Relaxed structures from a DFT study of interstitial B at the (113) twin boundary in C54 TiSi2

They can include metastable forms and reference structures, such as a clean host or a free molecule. Learned potentials proposed many of the starting structures, and made any amorphous part.

A slab (96 Si and 48 Ti atoms), relaxed in r2SCAN with the first 20 atoms held:
144
Lattice="9.5151 0 0 3.6002 7.5218 0 0 0 40.75" pbc="T T F"
Si 5.832 3.123 18.405
Si 10.589 3.123 18.405
Si 4.633 6.003 18.535
Si 9.391 6.003 18.535
Ti 3.577 1.875 18.972
Ti 8.335 1.875 18.972
Si 1.158 0.936 19.682
Si 5.915 0.936 19.682
Ti 2.395 4.929 19.682
Ti 7.152 4.929 19.682
Si 4.847 6.037 20.796
Si 9.605 6.037 20.796
Si 2.337 2.722 20.983
Si 7.095 2.722 20.983
Si 7.171 7.128 21.169
Si 11.928 7.128 21.169
Ti 4.743 3.61 21.492
Ti 9.501 3.61 21.492
Ti 1.103 0.764 22.145
Ti 5.861 0.764 22.145
Si 6.025 4.731 6.336
Si 10.754 4.652 6.524
Si 4.71 1.363 6.757
Si 7.248 1.429 6.79
Si 4.751 6.693 6.816
Si 9.539 6.717 6.763
Ti 3.653 3.931 7.263
Ti 8.328 3.93 7.26
Ti 7.225 6.705 7.842
Ti 11.925 6.7 7.837
Si 10.816 2.739 8.126
Si 5.979 3.019 8.061
Si 3.433 1.622 8.793
Si 8.481 1.578 8.825
Si 4.886 5.527 8.835
Si 9.611 5.525 8.788
Ti 5.944 0.508 9.419
Si 2.379 4.491 9.444
Ti 1.214 0.454 9.546
Si 7.199 4.538 9.472
Ti 4.781 3.375 10.227
Ti 9.557 3.38 10.251
Si 11.957 6.831 10.389
Si 7.217 6.854 10.393
Si 2.413 2.211 11.038
Si 7.184 2.198 10.964
Si 4.75 5.726 11.247
Si 9.522 5.74 11.233
Si 4.77 1.103 11.712
Si 9.508 1.101 11.74
Ti 2.403 4.588 11.987
Ti 7.177 4.58 11.983
Ti 6.005 7.493 12.549
Ti 10.766 7.492 12.552
Si 4.818 3.416 12.773
Si 9.578 3.414 12.79
Si 3.623 6.34 13.368
Si 8.386 6.343 13.354
Si 2.36 2.322 13.541
Si 7.113 2.325 13.516
Si 5.94 5.226 14.098
Si 10.698 5.225 14.106
Ti 4.768 1.168 14.291
Ti 9.522 1.168 14.303
Ti 3.588 4.082 14.917
Ti 8.341 4.082 14.917
Si 2.417 0.014 15.097
Si 7.172 0.016 15.095
Si 5.994 2.909 15.718
Si 10.747 2.913 15.728
Si 3.564 6.449 15.873
Si 8.322 6.45 15.867
Si 3.541 1.813 16.433
Si 8.297 1.814 16.436
Ti 5.989 5.261 16.632
Ti 10.746 5.265 16.634
Ti 1.191 0.714 17.245
Ti 5.948 0.713 17.245
Si 3.606 4.073 17.486
Si 8.362 4.073 17.488
Si 7.143 7.069 18.028
Si 11.899 7.069 18.032
Si 2.358 4.873 22.314
Si 7.116 4.873 22.313
Si 3.531 1.902 22.946
Si 8.288 1.902 22.947
Si 4.797 5.928 23.192
Si 9.555 5.928 23.192
Si 5.938 3.076 23.69
Si 10.695 3.076 23.69
Ti 7.149 7.059 23.85
Ti 11.906 7.059 23.849
Ti 3.537 4.167 24.487
Ti 8.294 4.167 24.487
Si 1.135 0.722 24.682
Si 5.892 0.722 24.682
Si 5.936 5.321 25.294
Si 10.693 5.321 25.294
Si 3.589 1.813 25.456
Si 8.347 1.813 25.456
Si 3.602 6.433 26.025
Si 8.359 6.433 26.025
Ti 5.944 2.954 26.239
Ti 10.702 2.954 26.239
Ti 2.353 0.063 26.827
Ti 7.111 0.063 26.827
Si 3.537 4.112 27.023
Si 8.295 4.112 27.023
Si 4.708 1.21 27.62
Si 9.466 1.21 27.62
Si 5.956 5.232 27.771
Si 10.714 5.232 27.771
Si 2.408 2.305 28.387
Si 7.166 2.305 28.387
Ti 3.584 6.38 28.566
Ti 8.341 6.38 28.566
Ti 4.761 3.462 29.155
Ti 9.518 3.462 29.155
Si 5.946 7.504 29.391
Si 10.704 7.504 29.391
Si 2.343 4.603 29.873
Si 7.1 4.603 29.873
Si 4.792 1.08 30.144
Si 9.55 1.08 30.144
Si 4.756 5.741 30.722
Si 9.514 5.741 30.722
Ti 2.424 2.242 30.959
Ti 7.182 2.242 30.959
Ti 7.084 6.908 31.614
Ti 11.842 6.907 31.614
Si 4.834 3.433 31.695
Si 9.592 3.433 31.695
Si 2.539 4.46 32.239
Si 7.297 4.46 32.239
Si 1.028 0.501 32.33
Si 5.785 0.501 32.33
Si 3.874 1.88 33.248
Si 8.632 1.88 33.248
Ti 4.718 5.643 33.245
Ti 9.476 5.643 33.245
Ti 1.47 2.778 33.713
Ti 6.228 2.778 33.713
Si 7.046 5.502 34.253
Si 11.804 5.503 34.253
